Trigonal Ag3WO3F3 from first principles

This crystal was derived from K3WO3F3 (R3; itself a constructed crystal) by replacing K by Cs, then replacing Cs by Ag.

The geometry is from PBEsol (our DFT code, 420 eV cutoff) under symmetry constraints. Values from the hybrid HSE06 (our DFT code) and the machine-learned potential PET-OMat-S+D3(BJ) follow a separate relaxation.

Computing times, on virtual CPUs of a shared AMD EPYC server
Method | k-points | One run
PBEsol (our DFT code) | 5×5×5 | 31 s on 1 CPU
r2SCAN (our DFT code) | 5×5×5 | 24 s on 1 CPU
TM (VASP) | 5×5×5 | not given
HSE06 (our DFT code) | 3×3×3 | 70 s on 1 CPU
Hartree-Fock (our DFT code) | 3×3×3 | 2.1 min on 1 CPU
PET-OMat-S+D3(BJ) | n/a | under 1 s on 1 CPU
One run is the wall time to compute the 10-atom cell from scratch, at fixed geometry with those k-points, plus any analysis of its bands, orbitals and charges, which differs between methods. Semilocal runs correct the energies, forces and stresses of HSE06 (our DFT code) and Hartree-Fock (our DFT code) for a coarse k-mesh, and a single run's time leaves them out.

A machine-learned potential finds that this structure, once disturbed, distorts and gains at least 5 meV per atom. Spin-orbit coupling is left out of the properties listed below, though the crystal holds W. The HSE06 k-mesh is coarse, which can put its gap about 0.05 eV off.

data_Ag3WO3F3
_symmetry_space_group_name_H-M 'R3'
_symmetry_Int_Tables_number 146
_cell_length_a 5.953
_cell_length_b 5.953
_cell_length_c 13.798
_cell_angle_alpha 90
_cell_angle_beta 90
_cell_angle_gamma 120
loop_
_atom_site_label
_atom_site_fract_x
_atom_site_fract_y
_atom_site_fract_z
O1 0.2748 0.0133 0.1924
F1 0.0704 0.6449 0.0194
Ag1 0 0 0.0265
Ag2 0 0 0.8146
Ag3 0 0 0.5164
W1 0 0 0.2523

Property | PBEsol | HSE06 | PET-OMat-S+D3(BJ)
Band gap (eV) | 1.51 | 3.28 | n/a
Formation energy (eV/atom) | −1.422 | −1.537 | n/a
Volume per atom (Å³) | 14.12 | 14.88 | 14.45
Mean static permittivity | 12.9 | n/a | n/a

In PBEsol the gap is indirect; the valence edge is mainly Ag d and O p. Hartree-Fock typically makes a semiconductor's gap 5.9 eV too wide. Hartree-Fock in our DFT code disagrees on the band gap, giving 12.01 eV.

At 0 K, PBEsol finds almost no stiffness against one strain, though r2SCAN in our DFT code finds no imaginary vibration at the zone centre.